Relaxed point defects in AsSr3BO3 (P63/mmc)

Each is one defect in a periodic cell, named by the atoms that it adds and removes. Nearby atoms may have rearranged, and its site needn't be the most stable one. Unless it was free, the lattice is the bulk crystal's, which may come from another functional.

One As vacancy (As7B8O24Sr24, charge +3), loosely relaxed in r2SCAN:
63
Lattice="10.565 0 0 5.2825 9.1495 0 0 0 12.9987" pbc="T T T"
Sr 2.859 1.656 1.445
Sr 7.699 1.653 1.444
Sr 5.279 5.847 1.436
Sr 10.564 6.1 1.41
O 9.368 2.331 3.166
O 11.756 2.331 3.164
B 10.563 3.03 3.203
O 6.704 6.945 3.169
O 14.425 6.948 3.164
B 7.902 7.638 3.205
B 13.224 7.635 3.201
O 7.898 9.021 3.159
O 13.228 9.018 3.156
O 4.095 2.356 3.347
O 6.464 2.361 3.342
O 5.283 4.43 3.345
O 10.564 4.41 3.285
Sr 7.969 4.598 3.334
Sr 13.158 4.597 3.336
O 9.096 6.947 3.284
O 12.027 6.949 3.288
Sr 10.563 9.099 3.337
Sr 10.565 0.002 3.407
B 5.279 3.055 3.363
Sr 2.653 1.535 5.186
Sr 7.914 1.536 5.186
Sr 5.285 6.085 5.186
Sr 10.563 6.101 5.214
As 5.283 0.005 6.495
As 10.566 0.008 6.494
As 7.924 4.58 6.492
As 13.206 4.579 6.496
Sr 5.281 3.053 7.772
Sr 10.562 3.07 7.798
Sr 7.933 7.62 7.8
Sr 13.196 7.622 7.802
Sr 5.288 0.061 9.648
Sr 2.694 4.557 9.647
O 10.567 4.73 9.641
B 10.567 6.104 9.621
O 9.377 6.79 9.642
O 11.757 6.791 9.637
Sr 15.844 9.147 9.575
O 3.818 2.21 9.699
O 6.75 2.209 9.701
Sr 7.881 4.558 9.659
O 5.286 4.743 9.705
O 2.617 0.135 9.827
O 7.951 0.134 9.824
B 2.626 1.517 9.783
B 7.942 1.516 9.783
O 1.426 2.206 9.823
O 9.142 2.206 9.816
B 5.281 6.124 9.781
O 4.091 6.826 9.819
O 6.476 6.822 9.816
Sr 8.146 7.498 11.547
Sr 12.992 7.503 11.545
Sr 5.284 3.054 11.571
Sr 10.566 3.31 11.553
As 5.281 0.008 12.992
As 7.924 4.58 12.991
As 13.204 4.577 12.991

One As vacancy (As7B8O24Sr24, charge +1), loosely relaxed in r2SCAN:
63
Lattice="10.565 0 0 5.2825 9.1495 0 0 0 12.9987" pbc="T T T"
Sr 2.72 1.581 1.376
Sr 7.845 1.579 1.375
Sr 5.281 6.008 1.375
Sr 10.564 6.1 1.372
O 9.367 2.351 3.22
O 11.758 2.352 3.224
B 10.563 3.047 3.23
O 6.715 6.942 3.218
O 14.411 6.946 3.215
B 7.918 7.625 3.23
B 13.209 7.628 3.231
O 7.916 9.007 3.224
O 13.216 9.01 3.218
Sr 0.004 0.006 3.283
O 4.09 2.36 3.275
O 6.477 2.364 3.27
B 5.283 3.052 3.275
O 5.285 4.43 3.27
O 10.565 4.43 3.259
Sr 7.95 4.59 3.273
Sr 13.188 4.593 3.279
O 9.119 6.942 3.259
O 12.011 6.939 3.26
Sr 10.572 9.128 3.283
Sr 2.641 1.531 5.161
Sr 7.924 1.529 5.155
Sr 5.283 6.103 5.153
Sr 10.568 6.102 5.168
As 5.281 0.006 6.493
As 10.564 0.006 6.493
As 7.923 4.579 6.493
As 13.206 4.581 6.496
Sr 5.277 3.052 7.814
Sr 10.568 3.053 7.831
Sr 7.924 7.629 7.831
Sr 13.206 7.625 7.819
Sr 0.001 -0.001 9.696
Sr 5.269 0.027 9.702
O 3.838 2.213 9.726
O 6.731 2.217 9.727
Sr 2.655 4.556 9.704
Sr 7.899 4.566 9.712
O 5.285 4.727 9.727
O 10.562 4.726 9.716
B 5.284 6.108 9.749
B 10.566 6.104 9.713
O 9.37 6.788 9.715
O 11.76 6.792 9.713
O 2.631 0.146 9.767
O 7.935 0.146 9.763
B 2.637 1.529 9.754
B 7.928 1.528 9.753
O 1.432 2.208 9.77
O 9.13 2.211 9.768
O 4.09 6.805 9.764
O 6.478 6.804 9.766
Sr 5.279 3.051 11.616
Sr 10.569 3.15 11.618
Sr 8.006 7.579 11.618
Sr 13.123 7.574 11.616
As 5.284 0.005 12.992
As 7.924 4.579 12.991
As 13.207 4.58 12.99

One As vacancy (As7B8O24Sr24, charge -1), loosely relaxed in r2SCAN:
63
Lattice="10.565 0 0 5.2825 9.1495 0 0 0 12.9987" pbc="T T T"
Sr 2.601 1.55 1.317
Sr 7.9 1.614 1.348
Sr 5.314 6.009 1.336
Sr 10.539 6.059 1.343
Sr 10.553 0.001 3.193
O 4.073 2.346 3.25
Sr 13.19 4.568 3.235
O 12.008 6.938 3.24
O 14.402 6.937 3.218
B 13.206 7.628 3.221
O 7.908 9.004 3.244
O 13.207 9.01 3.213
Sr 10.558 9.143 3.215
O 6.461 2.355 3.279
O 9.357 2.365 3.311
O 11.754 2.352 3.275
B 5.266 3.043 3.274
B 10.558 3.045 3.267
O 5.274 4.422 3.291
O 10.558 4.429 3.27
Sr 7.925 4.581 3.275
O 6.716 6.928 3.276
O 9.114 6.942 3.262
B 7.91 7.622 3.254
Sr 2.627 1.525 5.154
Sr 7.927 1.509 5.157
Sr 5.27 6.116 5.156
Sr 10.568 6.098 5.152
As 5.282 0.005 6.494
As 10.564 0.005 6.494
As 7.924 4.58 6.492
As 13.206 4.58 6.493
Sr 10.578 3.039 7.827
Sr 5.276 3.057 7.832
Sr 7.922 7.644 7.825
Sr 13.222 7.634 7.835
O 7.936 0.149 9.742
B 7.939 1.531 9.733
O 3.842 2.213 9.747
O 6.735 2.211 9.723
O 9.131 2.229 9.709
Sr 2.662 4.585 9.749
Sr 7.923 4.579 9.711
O 5.286 4.723 9.715
O 10.575 4.733 9.695
B 5.291 6.107 9.719
B 10.58 6.112 9.712
O 4.097 6.802 9.709
O 6.489 6.794 9.673
O 9.385 6.801 9.707
O 11.773 6.807 9.736
Sr 0.005 0.002 9.792
Sr 5.292 0.013 9.771
O 2.643 0.149 9.773
B 2.64 1.53 9.763
O 1.441 2.217 9.768
Sr 5.307 3.097 11.642
Sr 7.948 7.539 11.64
Sr 10.533 3.145 11.653
Sr 13.249 7.606 11.668
As 5.282 0.006 12.992
As 7.924 4.58 12.992
As 13.206 4.581 12.993

One B vacancy (As8B7O24Sr24, charge -3), relaxed in r2SCAN:
63
Lattice="10.565 0 0 5.2825 9.1495 0 0 0 12.9987" pbc="T T T"
Sr 2.616 1.533 1.42
Sr 7.939 1.533 1.419
Sr 10.561 6.073 1.421
Sr 5.28 6.098 1.46
O 9.107 2.207 3.25
O 4.11 2.344 3.25
O 12.007 6.964 3.25
B 7.919 7.622 3.25
O 7.952 8.989 3.249
O 13.179 8.987 3.249
Sr 10.562 0.338 3.25
O 1.452 2.208 3.253
O 6.449 2.343 3.252
B 5.28 3.053 3.251
O 5.28 4.426 3.25
Sr 8.214 4.402 3.251
Sr 12.916 4.407 3.252
O 10.562 4.727 3.251
O 6.73 6.936 3.25
O 14.395 6.931 3.252
O 9.119 6.964 3.251
B 13.208 7.62 3.25
Sr 10.564 9.148 3.251
Sr 5.281 6.098 5.041
Sr 2.618 1.532 5.081
Sr 7.939 1.532 5.081
Sr 10.561 6.075 5.08
As 5.284 0.001 6.555
As 2.665 4.588 6.574
As 7.901 4.588 6.575
As 5.283 9.125 6.578
Sr 5.286 3.057 7.819
Sr 10.568 3.054 7.808
Sr 7.925 7.623 7.818
Sr 13.211 7.624 7.819
Sr 5.284 0.001 9.746
O 2.644 0.147 9.751
O 7.927 0.147 9.751
B 2.643 1.527 9.751
B 7.927 1.528 9.751
O 1.447 2.218 9.751
O 3.839 2.217 9.751
O 6.731 2.217 9.751
O 9.124 2.218 9.75
Sr 2.646 4.578 9.751
Sr 7.922 4.577 9.75
O 5.285 4.721 9.75
O 10.568 4.72 9.751
B 5.285 6.102 9.75
B 10.567 6.101 9.751
O 4.089 6.793 9.751
O 6.481 6.793 9.75
O 9.372 6.792 9.751
O 11.763 6.792 9.751
Sr 5.283 9.148 9.752
Sr 5.286 3.06 11.682
Sr 10.567 3.054 11.693
Sr 7.922 7.623 11.684
Sr 13.213 7.624 11.684
As 5.283 0.001 12.938
As 2.665 4.588 12.928
As 7.9 4.589 12.926
As 5.282 9.123 12.926

One interstitial O atom (As8B8O25Sr24, charge -2), loosely relaxed in r2SCAN:
65
Lattice="10.565 0 0 5.2825 9.1495 0 0 0 12.9987" pbc="T T T"
Sr 2.9 1.666 1.327
Sr 7.659 1.66 1.331
O 5.262 3.032 1.328
Sr 5.274 5.795 1.326
Sr 10.56 6.088 1.363
B 5.28 3.032 2.833
Sr 5.283 9.141 3.036
O 9.362 2.35 3.193
O 11.756 2.353 3.197
B 10.559 3.036 3.222
O 6.725 6.917 3.191
O 14.391 6.917 3.193
B 7.917 7.61 3.22
B 13.199 7.61 3.22
O 7.924 8.989 3.195
O 13.195 8.988 3.192
Sr 5.28 0.041 3.29
O 4.063 2.34 3.337
O 6.495 2.332 3.332
O 5.276 4.435 3.331
O 10.557 4.417 3.29
Sr 2.677 4.539 3.292
Sr 7.882 4.538 3.292
O 9.112 6.919 3.289
O 12.003 6.92 3.288
Sr 2.63 1.507 5.096
Sr 7.92 1.507 5.088
Sr 5.276 6.09 5.095
Sr 10.559 6.083 5.151
As 7.937 4.571 6.535
As 13.186 4.571 6.538
As 5.279 9.135 6.469
As 10.561 9.123 6.54
Sr 10.564 3.049 7.844
Sr 7.926 7.613 7.848
Sr 13.2 7.613 7.848
Sr 5.28 3.043 7.897
O 2.641 0.138 9.738
O 7.922 0.138 9.738
O 1.446 2.208 9.737
O 9.117 2.208 9.738
O 10.564 4.711 9.722
B 10.563 6.091 9.731
O 4.087 6.78 9.736
O 6.476 6.781 9.738
O 9.367 6.782 9.725
O 11.76 6.782 9.729
Sr 5.276 9.136 9.737
B 2.642 1.519 9.76
B 7.92 1.519 9.76
O 3.837 2.208 9.807
O 6.726 2.207 9.803
Sr 2.638 4.561 9.796
Sr 7.913 4.559 9.795
O 5.281 4.709 9.802
B 5.281 6.088 9.76
Sr 10.56 9.14 9.799
Sr 10.564 3.038 11.68
Sr 7.92 7.616 11.68
Sr 13.205 7.615 11.68
Sr 5.277 3.036 11.893
As 8.062 4.648 12.944
As 13.053 4.654 12.944
As 10.564 8.965 12.945
As 5.283 9.146 12.912

One interstitial Sr atom (As8B8O24Sr25, charge +2), relaxed in r2SCAN:
65
Lattice="10.565 0 0 5.2825 9.1495 0 0 0 12.9987" pbc="T T T"
As 5.272 0.143 0.025
As 2.761 4.479 0.019
As 7.783 4.485 0.027
Sr 5.286 3.044 1.101
Sr 2.389 1.37 1.387
Sr 8.158 1.37 1.389
Sr 10.554 6.085 1.364
Sr 5.273 6.365 1.39
O 10.557 4.416 3.228
O 9.111 6.922 3.229
O 12.001 6.92 3.232
O 9.363 2.342 3.313
O 11.747 2.34 3.306
B 10.556 3.036 3.287
Sr 7.953 4.583 3.333
Sr 13.163 4.583 3.325
O 6.717 6.925 3.314
O 14.395 6.926 3.31
B 7.915 7.611 3.288
B 13.197 7.61 3.288
O 7.908 8.991 3.307
O 13.204 8.99 3.309
Sr 10.558 9.096 3.321
O 4.087 2.352 3.364
O 6.458 2.352 3.366
O 5.275 4.405 3.369
Sr 5.274 9.136 3.463
B 5.273 3.036 3.555
Sr 2.613 1.502 5.233
Sr 7.93 1.499 5.233
Sr 5.271 6.106 5.235
Sr 10.555 6.088 5.187
As 7.944 4.578 6.48
As 13.171 4.579 6.472
As 10.557 9.111 6.477
As 15.837 9.136 6.56
Sr 5.278 3.039 7.645
Sr 10.559 3.037 7.81
Sr 7.917 7.616 7.813
Sr 13.203 7.618 7.813
O 3.81 2.194 9.508
O 6.743 2.196 9.512
O 5.277 4.734 9.507
Sr 7.938 4.577 9.644
Sr 13.175 4.578 9.639
Sr 10.557 9.114 9.642
O 2.632 0.131 9.733
O 7.918 0.132 9.733
B 2.619 1.507 9.656
B 7.932 1.508 9.657
O 1.434 2.206 9.728
O 9.12 2.205 9.727
O 10.558 4.71 9.744
B 5.276 6.108 9.654
B 10.558 6.09 9.74
O 4.078 6.785 9.73
O 6.474 6.786 9.729
O 9.363 6.78 9.744
O 11.754 6.78 9.742
Sr 15.84 9.139 9.733
Sr 5.273 3.043 11.166
Sr 10.561 3.038 11.596
Sr 7.915 7.617 11.596
Sr 13.203 7.616 11.595
As 15.834 9.13 12.992

O in place of one As atom (As7B8O25Sr24, charge +1), loosely relaxed in r2SCAN:
64
Lattice="10.565 0 0 5.2825 9.1495 0 0 0 12.9987" pbc="T T T"
O 10.558 1.024 0.547
Sr 2.448 1.614 1.301
Sr 8.115 1.61 1.306
Sr 5.277 5.894 1.389
Sr 10.569 6.079 1.378
Sr 5.284 0.036 3.129
Sr 10.559 0.067 3.066
O 6.706 6.955 3.125
O 14.419 6.954 3.127
O 7.891 9.025 3.116
O 13.235 9.024 3.109
O 4.078 2.359 3.211
O 6.483 2.359 3.211
B 5.28 3.034 3.238
O 9.101 6.958 3.232
O 12.024 6.959 3.231
B 7.906 7.644 3.159
B 13.219 7.644 3.157
O 9.366 2.397 3.332
O 11.758 2.397 3.335
B 10.562 3.082 3.32
O 5.28 4.421 3.285
O 10.562 4.462 3.276
Sr 7.931 4.58 3.313
Sr 13.191 4.583 3.31
Sr 2.658 1.483 5.134
Sr 7.908 1.482 5.127
Sr 5.282 6.16 5.112
Sr 10.569 6.168 5.142
As 2.645 4.576 6.508
As 7.921 4.576 6.515
As 5.282 9.123 6.497
As 10.563 9.138 6.462
Sr 5.282 3.065 7.808
Sr 7.911 7.564 7.822
Sr 13.216 7.564 7.814
Sr 10.561 3.039 7.851
Sr 5.28 0.005 9.628
Sr 5.285 9.119 9.637
O 3.827 2.172 9.716
O 6.739 2.172 9.719
B 10.566 6.033 9.713
O 9.376 6.736 9.697
O 11.757 6.736 9.693
O 2.634 0.091 9.782
O 7.933 0.091 9.779
B 2.636 1.475 9.774
B 7.93 1.475 9.771
O 1.431 2.148 9.831
O 9.135 2.149 9.827
Sr 2.638 4.504 9.759
Sr 7.931 4.507 9.756
O 5.283 4.701 9.763
O 10.567 4.662 9.764
B 5.283 6.078 9.82
O 4.091 6.784 9.847
O 6.475 6.784 9.849
Sr 5.276 2.984 11.633
Sr 8.103 7.528 11.594
Sr 13.025 7.521 11.598
Sr 10.566 2.938 11.784
As 10.566 9.125 12.921
As 7.907 4.608 12.996
As 13.223 4.61 12.997

As in place of one O atom (As9B8O23Sr24, charge -1), relaxed in r2SCAN:
64
Lattice="10.565 0 0 5.2825 9.1495 0 0 0 12.9987" pbc="T T T"
As 5.282 9.119 0.034
Sr 10.579 6.467 1.15
Sr 5.285 6.132 1.302
Sr 2.453 1.593 1.435
Sr 8.11 1.588 1.44
As 10.57 3.714 1.691
Sr 5.284 0.062 3.206
B 5.281 3.035 3.246
O 5.283 4.412 3.209
Sr 2.654 4.553 3.164
Sr 7.917 4.55 3.161
O 11.97 6.873 3.249
O 4.081 2.346 3.273
O 6.48 2.345 3.277
B 10.564 2.592 3.276
O 6.766 6.872 3.323
O 9.161 6.875 3.25
O 14.366 6.871 3.332
B 7.96 7.569 3.284
B 13.172 7.568 3.291
O 7.963 8.945 3.283
O 13.17 8.943 3.293
Sr 5.286 8.971 3.455
O 9.368 2.104 3.701
O 11.754 2.105 3.715
Sr 5.287 5.982 5.181
Sr 10.564 6.178 5.192
Sr 2.736 1.464 5.3
Sr 7.829 1.468 5.298
As 7.951 4.582 6.477
As 13.176 4.578 6.471
As 10.566 9.093 6.533
As 5.287 9.052 6.606
Sr 10.571 3.074 7.849
Sr 5.287 3.09 7.862
Sr 7.905 7.632 7.875
Sr 13.234 7.632 7.875
O 5.287 4.775 9.618
O 2.642 0.195 9.739
O 7.932 0.197 9.734
B 2.642 1.575 9.742
B 7.931 1.577 9.74
O 3.84 2.261 9.714
O 6.733 2.262 9.713
O 10.569 4.77 9.723
B 5.287 6.151 9.7
B 10.569 6.15 9.75
O 4.095 6.845 9.723
O 6.48 6.845 9.73
Sr 5.286 0.044 9.789
Sr 10.569 0.057 9.788
O 1.447 2.266 9.767
O 9.127 2.267 9.767
Sr 7.917 4.623 9.755
Sr 13.22 4.623 9.762
O 9.374 6.842 9.763
O 11.764 6.842 9.762
Sr 5.285 3.162 11.664
Sr 10.564 3.157 11.716
Sr 7.859 7.676 11.661
Sr 13.278 7.684 11.652
As 2.856 4.776 12.849
As 7.706 4.777 12.849
As 5.282 0.19 12.99

B in place of one As atom (As7B9O24Sr24, charge -2), relaxed in r2SCAN:
64
Lattice="10.565 0 0 5.2825 9.1495 0 0 0 12.9987" pbc="T T T"
Sr 2.512 1.448 1.272
Sr 8.051 1.453 1.273
Sr 10.555 6.088 1.288
Sr 5.278 6.245 1.269
Sr 10.562 0 3.101
Sr 5.279 0.032 3.188
O 4.082 2.356 3.237
O 6.476 2.355 3.244
B 5.28 3.048 3.239
B 10.561 3.054 3.248
O 5.279 4.43 3.246
O 10.56 4.436 3.224
Sr 2.666 4.557 3.189
Sr 7.894 4.554 3.195
O 9.121 6.927 3.223
O 12 6.928 3.216
B 7.925 7.619 3.249
O 9.364 2.368 3.272
O 11.759 2.37 3.268
O 6.733 6.925 3.274
O 14.387 6.924 3.277
B 13.196 7.62 3.25
O 7.933 8.999 3.27
O 13.189 8.999 3.275
Sr 2.617 1.513 5.126
Sr 7.94 1.517 5.128
Sr 5.278 6.118 5.134
Sr 10.558 6.091 5.117
As 5.282 0.001 6.494
As 10.562 0.004 6.494
As 7.92 4.578 6.496
As 13.204 4.578 6.492
Sr 10.569 3.039 7.855
Sr 5.289 3.056 7.877
Sr 7.909 7.638 7.86
Sr 13.228 7.637 7.866
O 2.658 0.153 9.715
O 7.913 0.153 9.719
B 2.65 1.532 9.739
B 7.919 1.532 9.74
O 1.459 2.228 9.712
O 9.112 2.226 9.715
O 10.568 4.72 9.743
B 5.284 6.095 9.741
B 10.567 6.102 9.75
O 4.086 6.779 9.72
O 6.481 6.781 9.716
O 9.371 6.795 9.745
O 3.846 2.224 9.774
O 6.724 2.224 9.766
Sr 7.954 4.594 9.797
Sr 13.178 4.596 9.797
O 5.286 4.714 9.765
O 11.764 6.794 9.753
Sr 10.567 9.119 9.797
Sr 5.286 9.148 9.889
Sr 10.562 2.906 11.718
Sr 5.293 3.063 11.702
Sr 7.792 7.702 11.713
Sr 13.339 7.703 11.717
B 0 0 12.997
As 5.28 0.004 12.994
As 2.641 4.574 12.993
As 7.922 4.574 12.989
